Relaxed crystal structures

Ag2NiCrF7 (Imma), relaxed in r2SCAN+U:
{"group": "Imma", "cell": {"a": 7.351, "b": 10.281, "c": 7.584}, "sites": [["Ag", "4a", 0, 0, 0], ["Ag", "4c", 0.25, 0.25, 0.25], ["Ni", "4b", 0, 0, 0.5], ["Cr", "4d", 0.25, 0.25, 0.75], ["F", "4e", 0, 0.25, 0.8305], ["F", "8h", 0, 0.0961, 0.274], ["F", "16j", 0.2011, 0.1207, 0.5778]]}

KCuNiF6 (F-43m), relaxed in r2SCAN+U:
{"group": "F-43m", "cell": {"a": 7.749}, "sites": [["K", "4c", 0.25, 0.25, 0.25], ["Ni", "4a", 0, 0, 0], ["Cu", "4b", 0.5, 0.5, 0.5], ["F", "24f", 0.2542, 0, 0]]}

KCuNiF6 (F-43m), relaxed in HSE06:
{"group": "F-43m", "cell": {"a": 7.786}, "sites": [["K", "4c", 0.25, 0.25, 0.25], ["Ni", "4a", 0, 0, 0], ["Cu", "4b", 0.5, 0.5, 0.5], ["F", "24f", 0.2562, 0, 0]]}

KAgNiF6 (F-43m), relaxed in r2SCAN+U:
{"group": "F-43m", "cell": {"a": 8.06}, "sites": [["K", "4c", 0.25, 0.25, 0.25], ["Ni", "4a", 0, 0, 0], ["Ag", "4b", 0.5, 0.5, 0.5], ["F", "24f", 0.2398, 0, 0]]}

NiF3 (C2/c), relaxed in r2SCAN+U:
{"group": "C2/c", "cell": {"a": 8.119, "b": 4.872, "c": 5.072, "beta": 121.67}, "sites": [["Ni", "4c", 0.25, 0.25, 0], ["F", "4e", 0, 0.6143, 0.25], ["F", "8f", 0.1799, 0.0794, 0.24]]}

RbAgNiF6 (F-43m), relaxed in r2SCAN+U:
{"group": "F-43m", "cell": {"a": 8.122}, "sites": [["Rb", "4c", 0.25, 0.25, 0.25], ["Ni", "4a", 0, 0, 0], ["Ag", "4b", 0.5, 0.5, 0.5], ["F", "24f", 0.2398, 0, 0]]}

BaCu2Ni2F12 (Pn-3), relaxed in r2SCAN+U:
{"group": "Pn-3", "origin": 2, "cell": {"a": 7.765}, "sites": [["Ba", "2a", 0.25, 0.25, 0.25], ["Ni", "4b", 0, 0, 0], ["Cu", "4c", 0.5, 0.5, 0.5], ["F", "24h", 0.2544, 0.0134, -0.0049]]}

SrCu2Ni2F12 (Pn-3), relaxed in r2SCAN+U:
{"group": "Pn-3", "origin": 2, "cell": {"a": 7.594}, "sites": [["Sr", "2a", 0.25, 0.25, 0.25], ["Ni", "4b", 0, 0, 0], ["Cu", "4c", 0.5, 0.5, 0.5], ["F", "24h", 0.2544, 0.0444, -0.0227]]}

K2Cu3Ni2F15 (R-3m), relaxed in r2SCAN+U:
{"group": "R-3m", "cell": {"a": 5.448, "c": 33.318}, "sites": [["K", "6c", 0, 0, 0.0987], ["Cu", "3a", 0, 0, 0], ["Cu", "6c", 0, 0, 0.2003], ["Ni", "6c", 0, 0, 0.3979], ["F", "18h", 0.1614, 0.8386, 0.0338], ["F", "18h", 0.502, 0.498, 0.1011], ["F", "9d", 0.5, 0, 0.5]]}

KCuNiF6 (Pnma), relaxed in r2SCAN+U:
{"group": "Pnma", "cell": {"a": 7.15, "b": 7.15, "c": 10.095}, "sites": [["K", "4c", 0.0849, 0.25, 0.6514], ["Ni", "4a", 0, 0, 0], ["Cu", "4c", 0.2616, 0.25, 0.2441], ["F", "4c", 0.9745, 0.25, 0.9199], ["F", "4c", 0.014, 0.25, 0.319], ["F", "8d", 0.2106, 0.0646, 0.117], ["F", "8d", 0.813, 0.0536, 0.1372]]}

KCuNiF6 (P2/m), relaxed in r2SCAN+U:
{"group": "P2/m", "cell": {"a": 12.308, "b": 3.852, "c": 12.226, "beta": 90.08}, "sites": [["K", "1a", 0, 0, 0], ["K", "2m", 0.1835, 0, 0.6569], ["K", "2m", 0.3414, 0, 0.1893], ["Ni", "1f", 0, 0.5, 0.5], ["Ni", "2n", 0.0741, 0.5, 0.2161], ["Ni", "2n", 0.4259, 0.5, 0.7081], ["Cu", "1e", 0.5, 0.5, 0], ["Cu", "2n", 0.7862, 0.5, 0.0747], ["Cu", "2n", 0.7081, 0.5, 0.5742], ["F", "1c", 0, 0, 0.5], ["F", "1d", 0.5, 0, 0], ["F", "2m", 0.0769, 0, 0.206], ["F", "2m", 0.4213, 0, 0.7128], ["F", "2m", 0.7888, 0, 0.0747], ["F", "2m", 0.7101, 0, 0.5766], ["F", "2n", 0.1445, 0.5, 0.0656], ["F", "2n", 0.9276, 0.5, 0.1389], ["F", "2n", 0.3507, 0.5, 0.5677], ["F", "2n", 0.576, 0.5, 0.6494], ["F", "2n", 0.3448, 0.5, 0.009], ["F", "2n", 0.9832, 0.5, 0.3455], ["F", "2n", 0.1583, 0.5, 0.4986], ["F", "2n", 0.5053, 0.5, 0.8482], ["F", "2n", 0.2786, 0.5, 0.7855], ["F", "2n", 0.2208, 0.5, 0.285]]}

KCuNiF6 (P4/nmm), relaxed in r2SCAN+U:
{"group": "P4/nmm", "origin": 2, "cell": {"a": 5.484, "c": 7.787}, "sites": [["K", "2a", 0.75, 0.25, 0], ["Ni", "2c", 0.25, 0.25, 0.2615], ["Cu", "2c", 0.25, 0.25, 0.742], ["F", "2c", 0.25, 0.25, 0.9976], ["F", "2c", 0.25, 0.25, 0.5057], ["F", "8j", 0.5044, 0.5044, 0.2427]]}
